Relaxed structures from a DFT study of interstitial Fe at the 30° Shockley partial in Si (Fd-3m)

They can include metastable forms and reference structures, such as a clean host or a free molecule. Learned potentials proposed many of the starting structures, and made any amorphous part.

The defect in the perfect supercell (FeSi576, charge +1, net moment 3 μB), relaxed in r2SCAN:
577
Lattice="20.0042 -18.8602 0 20.0042 18.8602 0 0 0 15.3993" pbc="T T T"
Si 20.005 -16.501 0.001
Si 22.228 -15.716 0.001
Si 15.559 -13.357 0
Si 22.226 -13.359 0
Si 17.781 -12.572 0.001
Si 24.449 -12.574 0
Si 11.113 -10.215 0.001
Si 17.781 -10.215 0
Si 24.447 -10.217 0
Si 13.336 -9.43 0
Si 20.003 -9.43 0.001
Si 26.67 -9.432 0.001
Si 13.335 -7.072 0
Si 20.002 -7.072 0.001
Si 26.665 -7.075 0.002
Si 8.891 -6.287 0.001
Si 15.558 -6.287 0
Si 22.224 -6.286 0.001
Si 28.888 -6.289 0.004
Si 8.891 -3.93 0.001
Si 15.559 -3.929 0
Si 22.224 -3.929 0.001
Si 35.562 -3.939 0.001
Si 4.452 -3.143 0.002
Si 11.114 -3.144 0
Si 17.781 -3.144 0
Si 24.446 -3.142 0.001
Si 31.111 -3.125 0.032
Si 4.447 -0.786 0.001
Si 11.113 -0.787 0
Si 17.781 -0.786 0
Si 24.447 -0.785 0
Si 31.118 -0.77 0.001
Si 37.787 -0.784 0.003
Si 0.002 0.002 0.001
Si 6.67 0 0.001
Si 13.336 -0.001 0
Si 20.003 0 0
Si 26.669 0.001 0.001
Si 33.343 0.002 0.002
Si 6.668 2.357 0.001
Si 13.336 2.356 0.001
Si 20.004 2.357 0
Si 26.671 2.359 0
Si 33.343 2.36 -0.001
Si 8.891 3.142 0.001
Si 15.559 3.14 0.001
Si 22.226 3.143 0.001
Si 28.893 3.145 0.001
Si 35.564 3.146 0.001
Si 8.889 5.499 0.001
Si 15.56 5.497 0.002
Si 22.227 5.5 0.001
Si 28.895 5.502 0
Si 11.112 6.283 0.001
Si 17.781 6.287 -0.001
Si 24.449 6.287 0.001
Si 31.117 6.288 0.001
Si 11.11 8.641 0.002
Si 17.784 8.646 0.001
Si 24.451 8.644 0.001
Si 13.333 9.425 0.004
Si 20.007 9.428 0.001
Si 26.673 9.43 0
Si 13.343 11.782 0.011
Si 20.003 11.785 0.001
Si 26.673 11.787 0.001
Si 15.56 12.569 0.009
Si 22.227 12.573 -0.001
Si 22.235 14.93 0.005
Si 17.78 15.72 0.002
Si 18.894 -15.715 1.926
Si 18.893 -13.358 1.925
Si 25.559 -13.36 1.925
Si 14.447 -12.572 1.925
Si 21.115 -12.573 1.925
Si 14.447 -10.215 1.925
Si 21.114 -10.216 1.925
Si 27.78 -10.219 1.926
Si 10.002 -9.43 1.926
Si 16.67 -9.429 1.925
Si 23.337 -9.43 1.925
Si 10.002 -7.073 1.926
Si 16.669 -7.072 1.925
Si 23.334 -7.073 1.926
Si 30.002 -7.077 1.926
Si 12.224 -6.287 1.925
Si 18.891 -6.286 1.925
Si 25.557 -6.287 1.927
Si 32.224 -6.291 1.928
Si 5.559 -3.93 1.927
Si 12.225 -3.93 1.925
Si 18.892 -3.929 1.926
Si 25.56 -3.93 1.924
Si 32.237 -3.934 1.935
Si 7.781 -3.144 1.926
Si 14.447 -3.144 1.925
Si 21.115 -3.143 1.926
Si 27.783 -3.141 1.926
Si 34.454 -3.14 1.927
Si 1.113 -0.785 1.926
Si 7.78 -0.787 1.926
Si 14.447 -0.786 1.925
Si 21.114 -0.785 1.925
Si 27.782 -0.784 1.925
Si 34.455 -0.783 1.926
Si 3.335 0 1.925
Si 10.002 -0.001 1.925
Si 16.67 -0.001 1.925
Si 23.337 0.001 1.926
Si 30.003 0.004 1.929
Si 36.676 0.003 1.927
Si 3.334 2.358 1.925
Si 10.002 2.356 1.925
Si 16.67 2.356 1.926
Si 23.337 2.358 1.925
Si 30.006 2.361 1.926
Si 36.676 2.36 1.926
Si 5.557 3.143 1.925
Si 12.224 3.141 1.925
Si 18.892 3.144 1.925
Si 25.56 3.144 1.926
Si 32.229 3.144 1.925
Si 12.224 5.498 1.926
Si 18.893 5.501 1.924
Si 25.561 5.501 1.925
Si 32.23 5.502 1.925
Si 7.778 6.284 1.925
Si 14.447 6.283 1.926
Si 21.116 6.286 1.925
Si 27.783 6.287 1.925
Si 14.448 8.64 1.927
Si 21.117 8.643 1.926
Si 27.784 8.645 1.925
Si 9.999 9.426 1.927
Si 16.67 9.427 1.926
Si 23.339 9.429 1.925
Si 16.674 11.783 1.931
Si 23.338 11.786 1.925
Si 18.894 12.573 1.926
Si 25.561 12.573 1.925
Si 18.893 14.93 1.926
Si 21.116 15.718 1.925
Si 22.226 -13.359 3.85
Si 24.449 -12.574 3.85
Si 17.781 -10.215 3.85
Si 24.447 -10.217 3.85
Si 20.003 -9.43 3.85
Si 26.67 -9.432 3.85
Si 20.002 -7.072 3.85
Si 26.669 -7.075 3.85
Si 22.224 -6.286 3.85
Si 28.891 -6.288 3.85
Si 15.558 -3.929 3.85
Si 22.227 -3.929 3.85
Si 17.781 -3.144 3.85
Si 31.113 -3.14 3.85
Si 11.114 -0.787 3.85
Si 17.781 -0.786 3.85
Si 13.336 -0.001 3.85
Si 6.667 2.356 3.85
Si 13.336 2.356 3.85
Si 20.003 2.359 3.85
Si 15.558 3.141 3.85
Si 8.889 5.499 3.85
Si 15.559 5.499 3.85
Si 22.227 5.501 3.85
Si 11.112 6.283 3.85
Si 11.112 8.64 3.85
Si 17.783 8.641 3.85
Si 13.334 9.426 3.85
Si 20.005 9.429 3.85
Si 13.337 11.783 3.85
Si 17.785 15.719 3.85
Si 20.005 -16.501 3.85
Si 22.228 -15.716 3.85
Si 15.559 -13.357 3.85
Si 17.782 -12.572 3.85
Si 11.114 -10.216 3.85
Si 13.336 -9.43 3.85
Si 13.335 -7.072 3.85
Si 8.89 -6.287 3.85
Si 15.558 -6.287 3.85
Si 8.893 -3.93 3.85
Si 28.893 -3.931 3.85
Si 35.569 -3.931 3.85
Si 4.445 -3.143 3.85
Si 11.114 -3.144 3.85
Si 24.451 -3.142 3.85
Si 4.446 -0.786 3.85
Si 24.448 -0.785 3.85
Si 31.119 -0.783 3.85
Si 37.789 -0.784 3.85
Si 0.002 0.002 3.85
Si 6.668 -0.001 3.85
Si 20.003 0.001 3.85
Si 26.67 0.001 3.85
Si 33.341 0.003 3.85
Si 26.672 2.359 3.85
Si 33.342 2.36 3.85
Si 8.89 3.141 3.85
Si 22.226 3.143 3.85
Si 28.893 3.146 3.85
Si 35.564 3.146 3.85
Si 28.895 5.503 3.85
Si 17.781 6.285 3.85
Si 24.449 6.287 3.85
Si 31.118 6.286 3.85
Si 24.451 8.644 3.85
Si 26.673 9.43 3.85
Si 20.006 11.786 3.85
Si 26.671 11.787 3.85
Si 15.557 12.573 3.85
Si 22.228 12.573 3.85
Si 22.226 14.93 3.85
Si 18.894 -15.715 5.775
Si 18.893 -13.358 5.775
Si 25.559 -13.36 5.775
Si 14.447 -12.572 5.775
Si 21.115 -12.573 5.775
Si 14.447 -10.215 5.775
Si 21.114 -10.216 5.775
Si 27.78 -10.219 5.774
Si 10.002 -9.43 5.775
Si 16.67 -9.429 5.775
Si 23.337 -9.43 5.775
Si 10.002 -7.073 5.775
Si 16.669 -7.072 5.775
Si 23.334 -7.073 5.774
Si 30.002 -7.077 5.774
Si 12.224 -6.287 5.775
Si 18.891 -6.286 5.775
Si 25.557 -6.287 5.774
Si 32.224 -6.291 5.772
Si 5.559 -3.93 5.773
Si 12.225 -3.93 5.775
Si 18.892 -3.929 5.774
Si 25.56 -3.93 5.776
Si 32.237 -3.934 5.764
Si 7.781 -3.144 5.774
Si 14.447 -3.144 5.775
Si 21.115 -3.143 5.774
Si 27.784 -3.141 5.774
Si 34.455 -3.14 5.774
Si 1.113 -0.785 5.774
Si 7.78 -0.787 5.774
Si 14.447 -0.786 5.775
Si 21.114 -0.785 5.775
Si 27.782 -0.784 5.775
Si 34.455 -0.783 5.774
Si 3.335 0 5.775
Si 10.002 -0.001 5.775
Si 16.67 -0.001 5.775
Si 23.337 0.001 5.775
Si 30.003 0.005 5.772
Si 36.676 0.003 5.774
Si 3.334 2.358 5.775
Si 10.002 2.356 5.775
Si 16.67 2.356 5.774
Si 23.337 2.358 5.775
Si 30.006 2.362 5.775
Si 36.676 2.36 5.775
Si 5.557 3.143 5.775
Si 12.224 3.141 5.775
Si 18.892 3.144 5.776
Si 25.559 3.144 5.775
Si 32.229 3.143 5.775
Si 12.224 5.498 5.774
Si 18.893 5.501 5.775
Si 25.561 5.501 5.775
Si 32.23 5.501 5.776
Si 7.778 6.284 5.775
Si 14.447 6.283 5.774
Si 21.116 6.286 5.775
Si 27.783 6.287 5.775
Si 14.448 8.64 5.773
Si 21.117 8.643 5.774
Si 27.784 8.644 5.775
Si 9.999 9.426 5.773
Si 16.67 9.427 5.774
Si 23.339 9.429 5.775
Si 16.674 11.783 5.769
Si 23.338 11.786 5.775
Si 18.894 12.573 5.774
Si 25.561 12.573 5.775
Si 18.893 14.929 5.774
Si 21.116 15.718 5.776
Si 20.004 -16.501 7.7
Si 22.227 -15.716 7.7
Si 15.559 -13.357 7.7
Si 22.226 -13.359 7.7
Si 17.781 -12.572 7.7
Si 24.449 -12.574 7.7
Si 11.113 -10.215 7.7
Si 17.78 -10.215 7.7
Si 24.447 -10.217 7.7
Si 13.336 -9.43 7.7
Si 20.003 -9.43 7.7
Si 26.67 -9.432 7.699
Si 13.335 -7.072 7.7
Si 20.002 -7.073 7.7
Si 26.665 -7.075 7.698
Si 8.891 -6.287 7.7
Si 15.558 -6.287 7.7
Si 22.224 -6.286 7.699
Si 28.888 -6.289 7.696
Si 8.891 -3.93 7.7
Si 15.559 -3.929 7.7
Si 22.224 -3.929 7.699
Si 28.892 -3.932 7.703
Si 35.561 -3.939 7.701
Si 4.452 -3.143 7.698
Si 11.114 -3.144 7.7
Si 17.781 -3.144 7.7
Si 24.446 -3.142 7.699
Si 31.111 -3.125 7.667
Si 4.447 -0.786 7.699
Si 11.113 -0.787 7.7
Si 17.781 -0.786 7.7
Si 24.447 -0.785 7.7
Si 31.118 -0.77 7.7
Si 37.787 -0.784 7.698
Si 0.002 0.002 7.699
Si 6.67 0 7.7
Si 13.336 -0.001 7.7
Si 20.003 0 7.7
Si 26.669 0.001 7.7
Si 33.343 0.001 7.699
Si 6.668 2.357 7.7
Si 13.336 2.356 7.7
Si 20.004 2.357 7.7
Si 26.671 2.359 7.7
Si 33.343 2.36 7.702
Si 8.891 3.142 7.7
Si 15.559 3.14 7.699
Si 22.226 3.143 7.7
Si 28.893 3.145 7.7
Si 35.564 3.146 7.699
Si 8.889 5.499 7.699
Si 15.561 5.497 7.698
Si 22.227 5.5 7.7
Si 28.895 5.502 7.7
Si 11.112 6.283 7.699
Si 17.781 6.287 7.701
Si 24.449 6.287 7.7
Si 31.117 6.288 7.7
Si 11.11 8.641 7.698
Si 17.784 8.646 7.699
Si 24.451 8.644 7.7
Si 13.333 9.424 7.696
Si 20.007 9.428 7.699
Si 26.673 9.43 7.7
Si 13.343 11.781 7.688
Si 20.003 11.785 7.699
Si 26.672 11.787 7.7
Si 15.56 12.569 7.692
Si 22.227 12.573 7.701
Si 22.235 14.93 7.695
Si 17.78 15.72 7.698
Si 18.893 -15.717 9.624
Si 18.891 -13.359 9.625
Si 25.559 -13.361 9.625
Si 14.447 -12.572 9.625
Si 21.114 -12.574 9.624
Si 14.447 -10.215 9.625
Si 21.113 -10.217 9.624
Si 27.778 -10.22 9.625
Si 10.002 -9.43 9.625
Si 16.67 -9.43 9.625
Si 23.336 -9.431 9.624
Si 10.002 -7.073 9.625
Si 16.669 -7.072 9.625
Si 23.332 -7.074 9.624
Si 29.98 -7.081 9.627
Si 12.224 -6.287 9.625
Si 18.891 -6.287 9.625
Si 25.554 -6.287 9.623
Si 32.203 -6.313 9.6
Si 5.559 -3.93 9.624
Si 12.225 -3.93 9.625
Si 18.892 -3.929 9.625
Si 25.555 -3.93 9.623
Si 32.186 -3.933 9.604
Si 7.781 -3.144 9.625
Si 14.447 -3.144 9.625
Si 21.114 -3.143 9.625
Si 27.776 -3.141 9.623
Si 34.473 -3.145 9.64
Si 1.115 -0.783 9.622
Si 7.78 -0.786 9.625
Si 14.447 -0.787 9.625
Si 21.114 -0.786 9.625
Si 27.779 -0.784 9.626
Si 34.445 -0.784 9.633
Si 3.338 0.001 9.624
Si 10.003 -0.001 9.625
Si 16.67 -0.001 9.625
Si 23.336 0.001 9.625
Si 30 0.004 9.625
Si 36.673 -0.001 9.621
Si 3.335 2.358 9.624
Si 10.002 2.356 9.624
Si 16.67 2.356 9.624
Si 23.337 2.358 9.625
Si 30.005 2.362 9.625
Si 36.672 2.359 9.625
Si 5.558 3.143 9.624
Si 12.225 3.141 9.625
Si 18.892 3.143 9.625
Si 25.559 3.144 9.625
Si 32.227 3.146 9.624
Si 12.224 5.499 9.623
Si 18.894 5.5 9.625
Si 25.561 5.501 9.625
Si 32.229 5.504 9.624
Si 7.778 6.283 9.624
Si 14.448 6.278 9.623
Si 21.116 6.286 9.625
Si 27.783 6.287 9.625
Si 14.456 8.635 9.611
Si 21.118 8.643 9.624
Si 27.784 8.645 9.625
Si 9.997 9.424 9.622
Si 16.673 9.431 9.627
Si 23.34 9.429 9.625
Si 16.661 11.792 9.62
Si 23.339 11.786 9.624
Si 18.892 12.569 9.627
Si 25.562 12.573 9.625
Si 18.915 14.925 9.604
Si 21.133 15.72 9.62
Si 20.008 -16.495 11.55
Si 22.231 -15.714 11.55
Si 15.559 -13.357 11.55
Si 22.226 -13.358 11.55
Si 17.781 -12.573 11.55
Si 24.449 -12.574 11.55
Si 11.113 -10.215 11.55
Si 17.78 -10.215 11.55
Si 24.445 -10.218 11.55
Si 13.336 -9.429 11.55
Si 20.003 -9.43 11.55
Si 26.668 -9.434 11.55
Si 13.335 -7.072 11.55
Si 20.002 -7.073 11.55
Si 26.656 -7.078 11.55
Si 8.891 -6.287 11.55
Si 15.558 -6.287 11.55
Si 22.224 -6.287 11.55
Si 28.876 -6.293 11.55
Fe 33.391 -4.711 11.547
Si 8.892 -3.93 11.55
Si 15.558 -3.929 11.55
Si 22.224 -3.929 11.55
Si 28.872 -3.941 11.55
Si 4.45 -3.143 11.55
Si 11.114 -3.144 11.55
Si 17.781 -3.144 11.55
Si 24.447 -3.142 11.55
Si 31.08 -3.126 11.549
Si 4.447 -0.785 11.55
Si 11.114 -0.787 11.55
Si 17.781 -0.786 11.55
Si 24.447 -0.785 11.55
Si 31.119 -0.771 11.55
Si 37.794 -0.759 11.55
Si 0.014 0.01 11.55
Si 6.67 0 11.55
Si 13.336 -0.001 11.55
Si 20.003 0 11.55
Si 26.668 0.002 11.55
Si 6.669 2.358 11.55
Si 13.336 2.356 11.55
Si 20.004 2.357 11.55
Si 26.67 2.359 11.55
Si 8.892 3.143 11.55
Si 15.559 3.141 11.55
Si 22.226 3.143 11.55
Si 28.892 3.146 11.55
Si 35.563 3.146 11.55
Si 8.89 5.501 11.55
Si 15.561 5.498 11.55
Si 22.227 5.5 11.55
Si 28.894 5.503 11.55
Si 11.116 6.284 11.55
Si 17.782 6.285 11.55
Si 24.45 6.287 11.55
Si 31.117 6.288 11.55
Si 11.109 8.645 11.55
Si 17.785 8.643 11.55
Si 24.451 8.644 11.55
Si 13.351 9.388 11.549
Si 20.007 9.428 11.55
Si 26.673 9.43 11.55
Si 13.299 11.742 11.549
Si 20.006 11.785 11.55
Si 26.673 11.787 11.55
Si 15.565 12.601 11.55
Si 22.229 12.572 11.55
Si 22.232 14.929 11.55
Si 17.884 15.75 11.549
Si 35.681 -3.88 11.552
Si 33.337 0.011 11.55
Si 33.339 2.368 11.55
Si 18.893 -15.717 13.475
Si 18.891 -13.359 13.475
Si 25.559 -13.361 13.475
Si 14.447 -12.572 13.475
Si 21.114 -12.574 13.475
Si 14.447 -10.215 13.475
Si 21.113 -10.216 13.475
Si 27.778 -10.22 13.475
Si 10.002 -9.43 13.475
Si 16.67 -9.429 13.475
Si 23.336 -9.431 13.475
Si 10.002 -7.073 13.475
Si 16.669 -7.072 13.475
Si 23.332 -7.074 13.475
Si 29.98 -7.08 13.472
Si 12.224 -6.287 13.475
Si 18.891 -6.287 13.475
Si 25.554 -6.287 13.477
Si 32.204 -6.313 13.498
Si 5.559 -3.93 13.475
Si 12.225 -3.93 13.475
Si 18.892 -3.929 13.475
Si 25.555 -3.93 13.476
Si 32.188 -3.932 13.495
Si 7.781 -3.144 13.475
Si 14.447 -3.144 13.475
Si 21.114 -3.143 13.475
Si 27.776 -3.141 13.477
Si 34.473 -3.143 13.462
Si 1.115 -0.783 13.477
Si 7.78 -0.786 13.475
Si 14.447 -0.787 13.475
Si 21.114 -0.786 13.475
Si 27.779 -0.784 13.474
Si 34.445 -0.782 13.467
Si 3.338 0.001 13.475
Si 10.003 -0.001 13.475
Si 16.67 -0.001 13.475
Si 23.336 0.001 13.475
Si 30 0.004 13.475
Si 36.673 0 13.478
Si 3.335 2.358 13.475
Si 10.002 2.356 13.475
Si 16.67 2.356 13.475
Si 23.337 2.358 13.475
Si 30.005 2.362 13.475
Si 36.673 2.359 13.475
Si 5.558 3.143 13.475
Si 12.225 3.141 13.475
Si 18.892 3.143 13.475
Si 25.559 3.144 13.475
Si 32.227 3.146 13.476
Si 12.224 5.499 13.476
Si 18.894 5.5 13.475
Si 25.561 5.501 13.475
Si 32.228 5.504 13.475
Si 7.778 6.283 13.475
Si 14.448 6.278 13.476
Si 21.116 6.286 13.475
Si 27.783 6.288 13.475
Si 14.456 8.636 13.488
Si 21.118 8.643 13.475
Si 27.784 8.645 13.475
Si 9.998 9.424 13.477
Si 16.673 9.431 13.473
Si 23.34 9.429 13.475
Si 16.661 11.792 13.48
Si 23.339 11.786 13.475
Si 18.892 12.569 13.472
Si 25.562 12.573 13.475
Si 18.914 14.925 13.495
Si 21.133 15.72 13.479
Si 28.891 -3.932 15.397
